Relaxed structures from a DFT study of Nb on W's site in WSe2 (P63/mmc); 2H polytype, at the measured lattice

They can include metastable forms, forms that only their symmetry keeps from distorting, and reference structures, such as a clean host or a free molecule. Many lattices were held, and may come from another functional. Learned potentials proposed many of the starting structures, and made any amorphous part.

A supercell with the defect (1 Nb, 80 Se and 39 W atoms, charge -1), relaxed in r2SCAN:
120
Lattice="6.564 -11.3692 0 3.282 0 12.96 -11.487 -8.5269 0" pbc="T T T"
Se -3.286 -18.95 1.571
Se -4.927 -16.107 1.57
Se -1.645 -16.108 1.57
Se -6.568 -13.265 1.571
Se -3.286 -13.265 1.57
Se -0.004 -13.266 1.57
Se 3.278 -13.265 1.568
Se -8.21 -10.422 1.571
Se -4.927 -10.423 1.571
Se -1.645 -10.423 1.57
Se 1.638 -10.422 1.57
Se 4.919 -10.423 1.57
Se -6.569 -7.58 1.571
Se -3.286 -7.58 1.571
Se -0.004 -7.58 1.571
Se 3.278 -7.58 1.57
Se -4.928 -4.738 1.57
Se -1.644 -4.738 1.57
Se 1.637 -4.737 1.571
Se -0.004 -1.896 1.571
W -4.927 -18.002 3.24
W -1.645 -18.002 3.241
W -6.567 -15.159 3.24
W -3.286 -15.16 3.24
W -0.004 -15.16 3.24
W -8.209 -12.318 3.24
W -4.927 -12.317 3.24
W -1.644 -12.317 3.239
W 1.638 -12.318 3.238
W 4.919 -12.318 3.24
W -9.85 -9.475 3.242
W -6.568 -9.475 3.241
W -3.285 -9.475 3.24
W -0.003 -9.475 3.239
W 3.279 -9.475 3.24
W -4.927 -6.632 3.24
W -1.645 -6.632 3.24
W 1.638 -6.633 3.24
W -3.286 -3.79 3.238
W -0.004 -3.791 3.242
Se -3.286 -18.949 4.91
Se -4.926 -16.108 4.91
Se -1.644 -16.107 4.909
Se -6.568 -13.265 4.91
Se -3.285 -13.265 4.909
Se -0.003 -13.265 4.909
Se 3.278 -13.265 4.909
Se -8.208 -10.424 4.91
Se -4.926 -10.422 4.909
Se -1.644 -10.423 4.909
Se 1.638 -10.423 4.909
Se 4.92 -10.423 4.91
Se -6.568 -7.58 4.91
Se -3.286 -7.58 4.909
Se -0.003 -7.58 4.91
Se 3.279 -7.58 4.91
Se -4.926 -4.738 4.909
Se -1.646 -4.738 4.91
Se 1.638 -4.738 4.911
Se -0.004 -1.896 4.912
Se -1.642 -12.317 8.05
Se 4.896 -12.3 8.034
Se -3.277 -9.477 8.049
Se 3.279 -9.472 8.05
Se 1.643 -6.639 8.05
Se 0.002 -3.823 8.033
Se 1.674 -0.93 8.033
Se -1.631 -17.993 8.051
Se -3.279 -15.159 8.052
Se 0.006 -15.156 8.05
Se 3.288 -15.157 8.055
Se -4.922 -12.318 8.051
Se 1.635 -12.315 8.05
Se -6.552 -9.472 8.05
Se 0.001 -9.476 8.05
Se 6.567 -9.476 8.056
Se -4.917 -6.63 8.051
Se -1.641 -6.64 8.05
Se 4.924 -6.633 8.052
Se 3.282 -3.789 8.055
W -1.633 -16.101 9.72
W 1.646 -16.105 9.72
W -3.281 -13.264 9.72
W -0.003 -13.261 9.72
W 3.272 -13.259 9.72
W -4.914 -10.422 9.72
W -1.64 -10.423 9.72
W 1.639 -10.422 9.72
W 4.915 -10.415 9.72
W 8.22 -10.413 9.72
W -6.555 -7.576 9.72
W -3.279 -7.586 9.72
W 0.001 -7.585 9.72
W 3.281 -7.582 9.72
W 6.567 -7.58 9.72
W -1.64 -4.751 9.72
W 1.644 -4.751 9.72
W 4.925 -4.738 9.72
Nb 0.003 -1.895 9.72
W 3.298 -1.89 9.719
Se -1.631 -17.993 11.388
Se -3.279 -15.159 11.388
Se 0.006 -15.155 11.389
Se 3.288 -15.157 11.384
Se -4.922 -12.318 11.388
Se -1.642 -12.316 11.389
Se 1.635 -12.315 11.389
Se 4.897 -12.3 11.407
Se -6.551 -9.472 11.389
Se -3.277 -9.476 11.39
Se 0.001 -9.476 11.39
Se 3.279 -9.471 11.39
Se 6.567 -9.477 11.384
Se -4.917 -6.63 11.388
Se -1.641 -6.64 11.389
Se 1.644 -6.639 11.39
Se 4.925 -6.633 11.388
Se 0.003 -3.824 11.406
Se 3.282 -3.789 11.384
Se 1.675 -0.93 11.406
